Relaxed point defects in TlAlS2 (C2/c)

Each is one defect in a periodic cell, named by the atoms that it adds and removes. Nearby atoms may have rearranged, and its site needn't be the most stable one. Unless it was free, the lattice is the bulk crystal's, which may come from another functional.

Be in place of one Al atom (Al15BeS32Tl16, charge -1), relaxed in r2SCAN+rVV10:
64
Lattice="0 -10.2569 0 -10.2596 0 0.0127 2.574 0 -14.9113" pbc="T T T"
S 1.957 -8.339 -13.821
S -5.754 -5.79 -13.765
S -3.174 -3.212 -13.817
S -0.618 -0.67 -13.769
Tl -3.224 -8.336 -13.442
Tl -0.662 -5.794 -13.298
Tl 1.897 -3.204 -13.278
Tl -5.731 -0.602 -13.287
Al 0.673 -9.606 -12.479
Al -4.461 -4.474 -12.473
Al -7.054 -7.065 -12.437
Al -1.923 -1.942 -12.443
S -0.677 -8.33 -11.21
S -3.193 -5.813 -11.179
S 1.926 -5.726 -11.17
S -5.807 -3.191 -11.207
S -8.314 -0.683 -11.173
S -3.194 -0.598 -11.16
S -5.719 -8.326 -11.127
S -0.587 -3.2 -11.135
Al -7.066 -9.601 -9.854
Al 0.651 -7.071 -9.892
Al -1.934 -4.482 -9.868
Al -4.469 -1.945 -9.886
Tl -3.158 -8.315 -9.14
Tl -5.747 -5.743 -9.107
Tl -8.286 -3.182 -9.086
Tl -0.614 -0.612 -9.107
S -0.656 -5.802 -8.563
S -5.79 -0.684 -8.565
S -8.375 -8.36 -8.506
S -3.235 -3.237 -8.513
S -4.473 -7.039 -6.403
S 0.577 -1.997 -6.374
S -1.989 -9.666 -6.335
S -7.115 -4.549 -6.327
Tl -1.929 -4.502 -5.758
Tl -6.999 -9.572 -5.666
Tl 0.764 -6.971 -5.735
Tl -4.409 -1.785 -5.74
Al -3.245 -8.322 -5.008
Al -5.761 -5.81 -5.012
Al -8.368 -3.222 -4.998
Al -0.655 -0.675 -5.024
S 0.637 -9.605 -3.762
S -4.541 -9.581 -3.688
S -7.02 -7.11 -3.698
S -1.886 -7.044 -3.741
S -9.615 -4.531 -3.657
S -4.483 -4.448 -3.75
S -7.04 -1.93 -3.736
S -1.964 -1.923 -3.685
Be -5.752 -8.317 -2.474
Al -3.247 -5.805 -2.426
Al -0.64 -3.201 -2.383
Al -8.333 -0.635 -2.408
Tl -2.082 -9.472 -1.702
Tl -9.453 -7.19 -1.68
Tl -6.924 -4.638 -1.708
Tl -4.603 -1.77 -1.686
S -7.005 -9.549 -1.207
S -4.549 -7.104 -1.152
S -1.956 -4.5 -1.097
S -9.614 -1.908 -1.049

Be in place of one Al atom (Al15BeS32Tl16, charge +1), loosely relaxed in r2SCAN+rVV10:
64
Lattice="0 -10.2569 0 -10.2596 0 0.0127 2.574 0 -14.9113" pbc="T T T"
S 1.917 -8.329 -13.793
S -5.783 -5.785 -13.775
S -3.18 -3.236 -13.833
S -0.654 -0.64 -13.778
Tl -3.185 -8.374 -13.265
Tl -5.79 -0.593 -13.254
Tl -0.653 -5.829 -13.193
Tl 1.945 -3.25 -13.231
Al 0.647 -9.611 -12.456
Al -4.473 -4.488 -12.483
Al -1.936 -1.955 -12.464
Al -7.061 -7.067 -12.432
S -0.699 -8.34 -11.175
S -3.217 -5.834 -11.182
S 1.894 -5.74 -11.169
S -5.821 -3.204 -11.213
S -0.606 -3.236 -11.17
S 1.915 -0.699 -11.174
S -3.205 -0.595 -11.189
S -5.722 -8.331 -11.136
Al -7.074 -9.616 -9.868
Al 0.634 -7.08 -9.864
Al -1.954 -4.498 -9.882
Al -4.495 -1.93 -9.913
Tl -3.21 -8.337 -9.07
Tl -5.733 -5.715 -9.111
Tl -8.321 -3.197 -9.107
Tl -0.642 -0.598 -9.116
S -5.796 -0.681 -8.561
S -8.375 -8.383 -8.503
S -0.693 -5.813 -8.549
S -3.257 -3.228 -8.545
S 0.595 -1.902 -6.38
S -2.233 -9.801 -6.257
S -4.645 -7.168 -6.33
S -7.054 -4.452 -6.295
Tl -1.795 -4.327 -5.877
Tl -4.531 -1.997 -5.894
Tl -7.031 -9.538 -5.797
Tl 0.823 -6.877 -5.831
Al -3.18 -8.209 -5.012
Al -5.808 -5.797 -4.963
Al -8.322 -3.098 -5.006
Al -0.708 -0.662 -5.013
S -1.709 -6.924 -3.966
S 0.606 -9.57 -3.804
S -7.151 -7.037 -3.664
S -4.523 -4.468 -3.699
S -9.578 -4.45 -3.709
S -2.015 -1.929 -3.675
S -6.971 -1.829 -3.709
S -4.277 -9.12 -3.092
Al -3.084 -5.789 -2.638
Be -6.155 -8.272 -2.426
Al -0.668 -3.219 -2.421
Al -8.363 -0.585 -2.444
Tl -7.193 -4.391 -1.672
S -4.216 -7.604 -1.59
Tl -9.578 -7.101 -1.642
Tl -4.494 -1.954 -1.587
Tl -1.556 -9.871 -1.494
S -7.201 -9.453 -1.136
S -1.953 -4.574 -1.134
S -9.619 -1.928 -1.089

Be in place of one Al atom (Al15BeS32Tl16, atomic moments summing to 0.7 μB), loosely relaxed in r2SCAN+rVV10:
64
Lattice="0 -10.2569 0 -10.2596 0 0.0127 2.574 0 -14.9113" pbc="T T T"
S 1.919 -8.32 -13.84
S -5.724 -5.816 -13.759
S -3.143 -3.263 -13.826
S -0.589 -0.687 -13.771
Tl -3.316 -8.247 -13.218
Tl -0.659 -5.751 -13.194
Tl 1.839 -3.102 -13.211
Tl -5.892 -0.528 -13.05
Al 0.663 -9.588 -12.463
Al -4.457 -4.48 -12.458
Al -1.925 -1.946 -12.463
Al -7.071 -7.068 -12.448
S -0.697 -8.311 -11.199
S 1.91 -5.709 -11.196
S -5.809 -3.177 -11.219
S -3.233 -0.595 -11.227
S -5.806 -8.372 -11.118
S -3.219 -5.811 -11.121
S -0.596 -3.182 -11.122
S -8.288 -0.598 -11.122
Be -7.044 -9.618 -9.898
Al 0.676 -7.08 -9.883
Al -4.493 -1.911 -9.878
Al -1.936 -4.469 -9.837
Tl -3.324 -8.463 -9.123
Tl -5.887 -5.902 -9.128
Tl -8.208 -3.083 -9.12
Tl -0.528 -0.546 -9.142
S -8.275 -8.385 -8.605
S -0.613 -5.773 -8.555
S -5.808 -0.595 -8.639
S -3.215 -3.174 -8.513
S -4.444 -7.027 -6.383
S 0.67 -1.915 -6.383
S -1.874 -9.594 -6.333
S -6.999 -4.461 -6.332
Tl -7.017 -9.617 -5.879
Tl 0.648 -7.138 -5.91
Tl -4.539 -1.939 -5.89
Tl -1.89 -4.475 -5.778
Al -3.192 -8.313 -5.022
Al -5.726 -5.779 -5.013
Al -8.322 -3.192 -5.014
Al -0.6 -0.656 -5.013
S -4.467 -9.666 -3.751
S -9.596 -9.586 -3.686
S -7.069 -7.065 -3.737
S -1.85 -7.056 -3.719
S -9.594 -4.537 -3.734
S -4.466 -4.449 -3.696
S -6.991 -1.931 -3.703
S -1.933 -1.936 -3.725
Al -5.731 -8.334 -2.439
Al -3.192 -5.792 -2.416
Al -0.596 -3.204 -2.424
Al -8.319 -0.663 -2.395
Tl -1.898 -9.62 -1.676
Tl -7.015 -4.508 -1.666
Tl -9.594 -7.033 -1.649
Tl -4.482 -1.895 -1.647
S -6.997 -9.636 -1.095
S -4.454 -7.081 -1.066
S -1.874 -4.514 -1.107
S -9.572 -1.954 -1.039
